Relaxed structures: P-6m2 TaN(11-20) on Cmcm Ca3VN3(010)

3 cells of TaN(11-20) on 1 of Ca3VN3(010), with [1-100] along [001]; the film is strained by −0.6% and −1.7% in the plane and +0.5% along its normal. The learned potential PET-MAD placed the film on the substrate, for up to three pairs of terminations. DFT then relaxed up to 6 Å on each side of the interface, with the rest of the substrate held and the rest of the film rigid, and the same atoms of each slab alone.

The strained slab of P-6m2 TaN(11-20) alone (24 N and 24 Ta atoms), relaxed in r2SCAN+rVV10:
48
Lattice="5.0464 0 0 0 8.4955 0 0 0 24" pbc="T T F"
Ta 3.453 1.41 6.909
Ta 3.453 4.242 6.909
Ta 3.453 7.074 6.909
N 1.981 2.826 6.984
N 1.981 5.657 6.984
N 1.981 8.489 6.984
Ta 1.044 1.41 8.287
N 4.409 2.826 8.287
Ta 1.044 4.242 8.287
N 4.409 5.657 8.288
Ta 1.044 7.073 8.287
N 4.409 8.489 8.287
Ta 3.557 1.41 9.785
N 1.857 2.826 9.787
Ta 3.557 4.242 9.785
N 1.857 5.657 9.787
Ta 3.557 7.073 9.785
N 1.857 8.489 9.787
Ta 1.026 1.41 11.255
N 4.393 2.826 11.262
Ta 1.026 4.242 11.255
N 4.393 5.658 11.262
Ta 1.026 7.073 11.255
N 4.393 8.489 11.262
Ta 3.547 1.41 12.739
N 1.874 2.825 12.734
Ta 3.547 4.242 12.739
N 1.874 5.657 12.734
Ta 3.547 7.074 12.739
N 1.874 8.488 12.734
Ta 1.023 1.409 14.2
N 4.386 2.824 14.182
Ta 1.023 4.241 14.2
N 4.386 5.656 14.182
Ta 1.023 7.073 14.2
N 4.386 8.488 14.182
Ta 3.563 1.411 15.712
N 1.867 2.824 15.697
Ta 3.563 4.243 15.712
N 1.867 5.656 15.697
Ta 3.563 7.075 15.712
N 1.867 8.488 15.697
N 4.471 2.826 17.009
N 4.471 5.657 17.009
N 4.471 8.489 17.009
Ta 0.913 1.411 17.066
Ta 0.913 4.243 17.066
Ta 0.913 7.075 17.066
